Relaxed structures: amorphous Nb44Ti38W11Si7 oxide

A learned potential made each cell by melting and quenching, and DFT then relaxed it at 0 K.

A cell of the glass, with its volume free (Nb14O72Si2Ti12W3), relaxed in r2SCAN+rVV10:
103
Lattice="11.5097 0 0 0 11.5097 0 0 0 11.5097" pbc="T T T"
Nb 6.639 8.503 0.057
O 2.227 8.943 0.102
O 7.015 1.456 0.232
O 0.765 3.904 0.243
O 9.13 4.368 0.31
Ti 2.33 10.64 0.384
O 8.326 7.567 0.567
O 9.768 0.026 0.766
O 7.617 10.304 0.789
O 1.636 6.559 0.919
O 3.983 6.723 0.932
O 4.349 3.788 1.057
Ti 9.229 5.938 1.321
O 10.801 2.351 1.367
O 6.397 5.684 1.362
O 3.871 10.692 1.49
O 2.264 2.2 1.734
Nb 11.339 0.457 1.791
O 5.849 8.633 1.816
O 11.009 5.149 1.895
Ti 6.67 1.843 2.038
O 4.904 1.468 2.064
Si 3.783 2.652 2.114
Ti 8.624 10.751 2.228
Nb 0.756 3.433 2.285
O 1.41 10.918 2.346
O 2.148 4.638 2.563
Nb 2.907 6.449 2.566
O 6.819 3.465 2.726
O 10.134 7.342 2.666
Nb 4.54 9.571 2.764
O 7.647 0.591 2.917
O 8.437 5.676 3.001
O 3.228 8.342 3.037
O 10.432 11.035 3.103
Nb 6.407 5.352 3.276
O 4.483 5.789 3.343
O 8.387 9.265 3.306
O 0.438 1.672 3.464
Ti 11.238 6.099 3.565
O 3.864 3.079 3.706
O 1.337 6.79 3.724
O 6.784 7.149 3.985
O 11.478 4.057 4.06
Nb 8.607 7.589 4.056
Ti 1.288 11.257 4.243
O 4.797 10.33 4.45
O 2.754 0.717 4.506
O 10.191 6.52 5.028
O 9.55 2.182 5.083
Ti 11.342 2.488 5.129
O 6.434 4.723 5.061
O 1.945 9.991 5.34
Nb 3.419 2.504 5.446
O 0.185 0.326 5.777
O 1.663 2.778 5.856
O 8.63 8.114 5.928
Ti 3.744 10.985 5.868
O 4.448 1.115 6.235
O 4.411 3.806 6.427
Si 5.998 4.125 6.479
O 11.095 9.099 6.483
O 6.933 2.811 6.714
Ti 10.098 7.435 6.727
Nb 8.775 2.273 6.862
O 10.777 3.118 6.967
W 0.574 10.494 7.132
O 0.155 6.053 7.182
O 4.465 10.053 7.313
O 8.808 0.65 7.353
O 9.129 5.673 7.401
O 2.299 11.396 7.405
O 6.323 5.199 7.668
Nb 10.682 4.767 7.932
O 1.564 9.214 8.171
O 8.8 3.449 8.643
O 10.123 7.787 8.633
O 11.186 11.113 8.552
Nb 3.216 10.023 8.705
Nb 7.613 4.869 9.01
O 6.127 0.813 9.25
O 3.688 8.338 9.479
O 11.028 4.608 9.81
O 8.408 6.237 9.833
O 1.347 6.606 9.937
O 7.879 8.808 9.941
O 8.607 11.35 9.905
O 10.43 1.763 10.24
O 3.079 11.11 10.239
O 3.758 5.52 10.269
W 9.449 7.999 10.283
O 6.391 4.268 10.354
Ti 10.418 11.433 10.379
W 6.927 0.049 10.555
O 10.391 9.46 10.714
O 5.769 10.074 10.692
O 5.828 7.079 10.784
Nb 2.922 7.193 10.762
Ti 10.5 3.279 11.178
Ti 0.48 5.745 11.305
O 10.472 6.782 11.421
Nb 5.172 5.157 11.5
O 0.609 11.476 11.507

A cell of the glass, with its volume free (Nb12O68Si2Ti11W4), relaxed in r2SCAN+rVV10:
97
Lattice="10.9054 0 0 0 10.9054 0 0 0 10.9054" pbc="T T T"
Ti 10.644 5.068 0.008
O 2.98 7.965 0.04
O 0.17 9.964 0.317
O 3.356 4.53 0.51
Nb 4.762 8.339 0.53
Nb 2.22 3.036 0.629
O 4.507 10.243 0.55
O 8.863 4.188 0.652
O 1.362 6.347 0.838
Ti 10.012 0.291 1.098
O 7.564 6.647 1.334
O 0.767 3.932 1.464
O 8.218 0.78 1.585
O 5.662 1.877 1.861
O 2.847 2.023 2.107
Nb 8.275 5.058 2.083
O 10.027 5.951 2.066
O 0.107 1.382 2.16
O 5.032 8.067 2.302
Nb 0.885 6.352 2.649
O 9.709 9.916 2.658
Nb 6.929 0.901 2.873
Ti 4.373 2.38 3.045
O 6.948 3.909 2.955
O 0.723 8.089 3.209
O 6.43 10.086 3.224
O 9.429 3.681 3.351
O 2.438 5.743 3.52
Nb 10.904 2.575 3.631
O 4.144 3.921 3.949
Ti 5.308 8.744 4.112
Nb 10.482 9.331 4.161
O 5.2 1.338 4.292
O 1.592 3.359 4.308
O 8.007 5.76 4.269
O 3.538 9.235 4.25
O 7.857 1.784 4.392
O 0.037 5.664 4.445
Si 2.745 4.511 4.546
Ti 7.748 3.682 4.586
O 5.095 6.888 4.606
O 1.103 10.213 4.777
O 10.289 1.585 4.991
O 7.064 8.245 5.17
O 9.84 7.821 5.266
Si 2.612 9.98 5.365
O 9.108 10.186 5.447
Nb 6.626 6.396 5.488
O 3.178 0.539 5.725
O 6.416 4.339 5.753
O 5.387 9.994 5.76
O 9.172 4.197 5.902
W 9.895 5.848 5.887
O 2.805 4.94 6.1
W 5.046 0.781 6.225
Ti 8.673 1.015 6.245
O 6.823 1.259 6.508
O 4.525 2.696 6.478
O 8.305 6.637 6.748
Nb 8.524 8.738 6.711
O 2.537 9.059 6.725
O 0.228 5.771 7.16
O 5.562 6.113 7.31
W 5.123 4.128 7.413
O 9.366 2.057 7.48
O 1.145 3.164 7.727
Ti 1.866 4.747 7.795
O 8.374 10.556 7.782
O 9.872 8.524 7.889
O 6.938 8.567 7.932
O 4.652 0.564 8.002
O 0.349 0.247 8.221
O 6.27 3.524 8.502
O 3.679 4.351 8.5
Nb 2.727 8.604 8.547
O 2.793 6.721 8.574
Nb 10.697 2.18 8.9
Ti 5.837 7.148 8.922
O 4.622 8.756 8.994
O 1.007 8.582 9.242
Ti 7.307 9.922 9.221
Nb 10.554 9.886 9.34
O 7.407 6.378 9.417
O 2.782 10.475 9.456
O 10.148 3.786 9.578
O 1.393 4.98 9.739
O 6.278 0.311 9.873
W 4.343 0.375 9.893
O 9.752 0.899 10.172
O 1.28 2.093 10.248
O 8.765 9.248 10.188
O 4.854 6.508 10.377
O 9.885 6.61 10.407
O 3.911 1.962 10.456
Ti 2.833 6.066 10.467
O 6.527 8.489 10.52
Ti 8.228 7.346 10.668

A cell of the glass, with its volume free (Nb14O70Si2Ti11W3), relaxed in r2SCAN+rVV10:
100
Lattice="11.1714 0 0 0 11.1714 0 0 0 11.1714" pbc="T T T"
O 9.012 5.231 0.131
O 1.41 7.796 0.159
O 9.363 8.065 0.289
Ti 7.958 3.74 0.699
O 7.123 0.479 0.787
O 6.512 4.779 0.797
O 1.071 10.474 0.778
Ti 1.876 0.902 0.906
O 9.829 3.016 0.904
O 4.154 5.942 0.932
O 6.997 7.12 1.258
O 0.397 4.956 1.418
Ti 1.096 8.839 1.658
O 3.432 0.59 1.777
O 0.901 2.062 1.884
Nb 8.555 7.657 1.979
Si 10.519 2.347 2.241
O 8.162 9.597 2.266
W 6.855 10.987 2.34
O 7.464 3 2.382
O 10.55 9.231 2.431
O 5.428 9.877 2.38
O 9.823 0.891 2.494
Nb 4.023 5.455 2.688
O 9.7 6.368 2.729
O 4.853 3.72 2.818
O 1.016 7.314 2.837
O 2.448 9.488 2.81
O 5.709 1.19 3.042
O 2.355 5.043 3.145
Ti 0.327 5.754 3.104
Si 6.109 2.778 3.235
Nb 3.768 10.657 3.25
O 10.465 3.433 3.467
O 4.018 7.286 3.452
W 9.753 10.444 3.554
O 7.524 7.495 3.816
O 7.943 0.113 3.971
O 3.114 0.647 4.53
O 11.146 11.022 4.491
O 5.484 5.666 4.613
O 6.251 3 4.849
O 9.272 9.233 4.84
O 0.245 5.347 5.049
O 4.34 9.469 4.954
O 8.382 5.049 5.132
O 8.756 2.298 5.187
Ti 9.736 3.801 5.162
Nb 7.234 6.531 5.253
Nb 4.08 7.404 5.285
O 5.835 0.426 5.584
O 2.048 7.786 5.562
Ti 5.027 4.115 5.74
Nb 7.612 1.024 6.02
O 0.978 1.807 5.986
O 3.724 2.904 5.978
O 3.421 5.671 5.973
O 5.769 7.743 6.115
Ti 2.847 1.357 6.218
Ti 1.541 5.704 6.317
O 9.3 0.069 6.511
Ti 0.06 0.242 6.458
O 8.361 7.423 6.544
Nb 5.243 10.059 6.612
O 1.837 10.606 6.582
O 7.261 10.094 6.728
O 10.975 9.313 6.841
O 10.273 3.513 6.916
Nb 8.941 9.17 6.887
W 1.625 8.824 7.108
O 6.005 4.371 7.183
O 3.607 8.674 7.232
O 4.091 0.239 7.387
O 1.537 4.358 7.433
O 7.164 1.974 7.538
O 1.047 6.973 7.68
Nb 0.467 2.767 7.975
O 11.067 0.934 8.123
O 2.343 1.908 8.052
O 5.611 9.422 8.439
O 9.156 8.722 8.706
Nb 6.251 3.272 8.85
O 1.815 8.991 8.909
Ti 3.449 1.058 9.271
O 3.35 6.947 9.284
O 4.972 2.086 9.38
Nb 4.108 8.844 9.373
O 5.446 4.852 9.65
O 11.011 3.219 9.668
O 10.625 6.276 9.741
Nb 1.56 6.787 9.737
O 7.326 6.734 9.791
Ti 9.044 7.302 9.889
O 3.62 10.54 10.027
O 7.568 3.127 10.132
O 1.557 5.078 10.318
O 2.371 1.716 10.551
O 5.072 8.091 10.748
Nb 5.821 6.223 10.912
Nb 10.813 4.617 10.976

A cell of the glass, with its volume free (Nb14O72Si2Ti12W3), relaxed in r2SCAN+rVV10:
103
Lattice="11.1455 0 0 0 11.1455 0 0 0 11.1455" pbc="T T T"
Nb 2.652 0.253 0.136
O 6.733 5.399 0.091
W 0.634 2.457 0.39
O 8.247 7.292 0.429
O 6.174 10.025 0.514
O 3.486 9.525 0.598
O 10.347 1.507 0.768
Ti 4.967 5.459 0.784
O 1.153 10.28 0.91
O 5.177 7.307 1.03
O 7.72 1.2 1.088
O 8.728 3.612 1.312
O 2.134 1.484 1.393
Nb 8.49 5.44 1.428
O 1.546 7.88 1.518
O 9.95 8.998 1.643
Nb 5.052 9.035 1.674
O 0.964 3.634 1.801
O 5.12 4.011 1.946
O 3.292 5.814 1.938
O 10.046 5.919 2.272
Ti 0.347 9.424 2.298
Ti 8.519 2.12 2.431
O 7.268 5.404 2.848
O 4.482 10.637 2.844
Nb 2.392 6.937 2.984
O 6.455 8.752 3.135
O 3.802 8.25 3.275
O 8.84 0.463 3.399
O 7.128 2.659 3.43
O 10.054 2.917 3.498
Nb 5.912 4.091 3.611
O 1.022 5.578 3.596
O 0.16 10.839 3.601
Nb 0.562 3.569 3.685
O 0.58 8.091 3.744
O 8.877 7.499 3.84
Ti 10.509 6.611 4.045
O 1.516 2.056 4.156
O 5.18 5.843 4.366
Nb 7.402 8.198 4.645
Nb 4.393 10.054 4.581
O 4.571 3.251 4.687
O 2.376 9.759 4.812
O 3.459 0.777 4.941
Nb 9.637 10.983 4.877
O 9.458 5.172 5.002
O 6.073 11.005 4.958
Nb 1.475 0.319 5.104
O 2.625 6.977 5.241
O 8.426 9.575 5.344
O 6.945 4.135 5.582
O 0.845 4.157 5.636
O 5.431 8.41 5.553
O 10.694 1.228 5.732
Nb 4.412 6.688 5.823
O 10.946 7.059 5.839
Ti 1.056 8.295 5.781
O 0.03 9.91 5.826
Ti 4.202 2.11 6.014
O 7.498 6.725 6.017
O 8.309 0.857 6.284
W 8.251 5.01 6.307
Si 6.708 0.352 6.392
O 4.143 10.345 6.688
O 5.773 1.622 6.836
O 1.744 0.35 6.987
O 2.909 2.904 7.03
O 4.632 5.381 7.107
O 9.077 3.489 7.16
Nb 1.328 3.97 7.35
O 6.758 10.214 7.369
O 1.435 8.635 7.545
Nb 9.787 1.566 7.573
O 4.096 7.727 7.614
Ti 5.142 9.35 7.663
O 0.231 2.533 7.967
O 10.928 5.105 8.115
Ti 1.002 10.277 8.104
O 10.405 11.088 8.219
O 2.336 5.326 8.271
O 8.102 5.412 8.269
Nb 3.855 6.207 8.875
Ti 9.782 4.212 9.065
O 5.952 6.825 9.216
O 9.113 2.175 9.329
O 8.485 8.009 9.304
O 4.964 9.9 9.368
O 1.977 10.194 9.683
O 6.872 0.634 9.774
W 7.626 6.507 9.796
O 2.87 7.408 9.999
O 1.542 1.52 10.189
O 0.019 3.696 10.393
O 4.22 5.049 10.352
O 9.102 5.289 10.437
O 0.044 8.305 10.37
Si 5.647 10.933 10.396
Ti 8.451 0.904 10.644
O 9.145 10.393 10.606
O 4.437 0.776 10.899
Ti 1.805 8.575 10.86
Ti 9.501 8.679 10.946

A cell of the glass, with its volume free (Nb12O68Si2Ti11W4), relaxed in r2SCAN+rVV10:
97
Lattice="11.0955 0 0 0 11.0955 0 0 0 11.0955" pbc="T T T"
O 9.615 5.21 0.164
O 4.055 1.667 0.332
W 5.696 2.434 0.372
Nb 7.055 8.583 0.448
O 1.765 10.745 0.393
O 7.745 3.276 0.516
O 5.341 4.269 0.472
O 10.345 2.27 0.577
O 8.64 7.572 0.828
O 1.637 7.713 0.934
Nb 0.099 0.569 1.072
Si 9.17 6.167 1.393
O 6.531 1.263 1.466
O 10.738 9.751 1.677
O 1.51 1.552 1.847
O 7.306 9.883 1.811
O 5.936 7.741 2.043
Ti 3.328 1.302 2.19
Nb 0.41 8.185 2.192
O 10.464 6.624 2.299
O 8.054 5.566 2.393
O 4.359 10.921 2.385
O 4.58 2.787 2.465
O 10.146 0.873 2.749
Ti 6.167 10.974 2.684
O 3.587 8.032 3.72
O 6.908 3.484 3.823
O 5.407 5.584 3.794
Nb 5.434 7.651 3.765
O 1.099 8.525 3.886
O 2.987 1.474 4.032
Nb 4.727 3.78 4.038
O 6.928 0.821 4.097
Nb 7.614 5.201 4.21
O 6.193 9.465 4.154
O 2.926 4.052 4.331
O 0.229 2.882 4.48
Nb 10.253 1.07 4.553
O 9.434 5.054 4.646
Si 2.406 8.253 4.848
O 7.118 7.016 4.935
Ti 1.972 2.563 5.029
O 9.229 10.601 5.002
O 0.803 0.474 5.177
Ti 7.459 10.497 5.242
O 9.014 2.424 5.297
O 5.182 2.675 5.489
Ti 7.031 2.434 5.602
O 2.09 6.858 5.621
O 4.871 7.643 5.848
O 2.615 9.526 5.811
Nb 10.371 4.017 5.981
O 7.251 4.423 6.049
O 1.201 4.408 6.182
O 7.105 0.671 6.489
O 4.14 5.168 6.517
O 7.397 9.12 6.62
Ti 1.97 11.047 6.686
O 2.183 1.922 6.785
W 6.387 7.679 6.794
W 2.547 5.604 6.981
O 10.652 2.563 7.217
O 10.135 5.338 7.317
O 7.227 2.658 7.577
O 7.271 6.367 7.599
O 0.674 10.658 7.772
Ti 7.021 4.473 7.989
O 2.624 6.95 8.192
O 8.872 10.789 8.204
O 5.385 8.237 8.297
O 3.17 10.841 8.337
Ti 7.499 0.943 8.407
Nb 1.045 2.904 8.439
O 2.328 4.323 8.416
O 5.995 10.947 8.576
O 5.482 4.801 8.862
O 9.452 7.651 8.951
Ti 9.894 5.955 9.088
O 8.381 4.595 9.211
Nb 4.725 9.773 9.166
Ti 9.657 9.618 9.341
O 1.508 1.522 9.521
O 8.757 1.946 9.53
O 10.863 3.768 9.522
O 0.556 8.859 9.616
Nb 1.586 10.527 9.642
O 0.518 6.243 9.745
O 6.234 1.982 9.862
O 2.984 9.049 9.946
Nb 1.952 7.348 10.087
O 8.17 9.566 10.345
Ti 5.136 5.671 10.424
O 10.643 10.995 10.36
W 9.22 3.268 10.636
O 3.434 6.284 10.614
O 6.328 6.981 10.64
O 5.438 9.589 10.844

A cell of the glass, with its volume free (Nb14O72Si2Ti12W3), relaxed in r2SCAN+rVV10:
103
Lattice="11.0983 0 0 0 11.0983 0 0 0 11.0983" pbc="T T T"
O 8.686 2.023 0.046
O 2.499 5.499 0.077
O 10.682 3.793 0.175
Nb 1.663 3.908 0.158
O 0.968 1.749 0.633
Ti 2.225 0.37 0.657
O 5.835 7.336 0.682
O 6.707 0.303 0.779
Nb 4.072 6.81 0.759
Ti 10.156 2.202 0.935
O 3.189 2.95 1.006
O 8.387 6.807 1.118
Nb 4.969 3.489 1.234
O 10.531 8.706 1.392
O 7.051 4.628 1.49
O 3.973 10.988 1.704
O 4.489 5.241 1.813
O 1.177 4.518 2.035
O 3.403 8.065 1.982
O 1.679 10.332 2.221
Nb 5.971 0.368 2.414
O 5.416 2.322 2.549
O 10.249 0.575 2.576
O 9.846 3.009 2.591
Ti 11.052 9.974 2.616
O 6.251 9.558 2.698
W 7.949 5.304 2.885
O 9.705 5.845 3.062
Nb 3.541 9.626 3.108
Nb 0.432 5.38 3.438
O 6.909 6.602 3.489
O 7.265 0.888 3.727
Si 10.367 1.872 3.661
O 1.476 6.868 3.858
Ti 6.68 8.395 4.046
O 7.671 4.053 4.126
O 4.614 11.078 4.056
O 0.799 1.86 4.153
O 4.723 8.395 4.276
O 11.025 9.283 4.257
O 2.832 3.707 4.432
O 8.367 8.896 4.446
O 2.412 9.553 4.55
O 0.132 4.131 4.715
O 9.363 1.903 4.916
Ti 7.407 2.242 4.968
Ti 1.422 8.08 5.301
O 5.573 2.17 5.4
W 1.657 3.051 5.499
O 2.62 1.294 5.654
Ti 9.709 9.121 5.688
Nb 4.364 0.818 5.788
O 10.921 7.214 5.866
O 6.447 8.041 5.955
O 2.86 7.562 6.223
Ti 4.509 8.39 6.179
O 9.481 10.786 6.192
O 1.534 4.859 6.406
O 4.571 10.134 6.478
O 7.794 1.947 6.716
O 0.075 2.336 6.723
Nb 9.653 1.449 7.092
O 8.934 8.059 7.118
O 0.415 9.18 7.052
O 2.584 3.032 7.297
O 4.493 1.21 7.809
O 6.647 5.958 7.844
Ti 10.831 7.282 7.755
Nb 7.176 7.82 7.803
O 4.089 5.296 7.942
O 9.929 5.628 7.905
O 5.027 7.999 8.009
Nb 2.235 4.929 8.101
O 1.332 6.63 8.31
O 10.293 0.243 8.527
O 1.59 0.911 8.466
O 6.135 3.532 8.46
O 7.141 9.494 8.541
O 2.524 9.653 8.479
Si 5.548 5.044 8.607
O 9.214 2.881 8.664
W 3.1 1.767 8.784
Nb 0.638 10.134 8.789
O 7.131 0.874 9.226
Ti 3.985 8.934 9.215
O 0.826 4.196 9.328
O 10.632 8.59 9.41
Nb 9.938 4.693 9.505
Nb 7.419 2.644 9.588
O 3.054 3.444 9.634
O 7.858 7.265 9.728
O 8.097 4.605 10.181
O 5.441 5.436 10.207
O 5.153 9.899 10.213
Ti 6.882 10.412 10.18
O 3.401 7.652 10.291
O 3.403 0.911 10.364
O 10.268 6.279 10.464
O 1.276 10.414 10.671
O 6.006 2.814 10.942
O 8.368 9.504 10.941
Ti 7.118 6.162 10.96
Nb 9.485 8.028 11.069
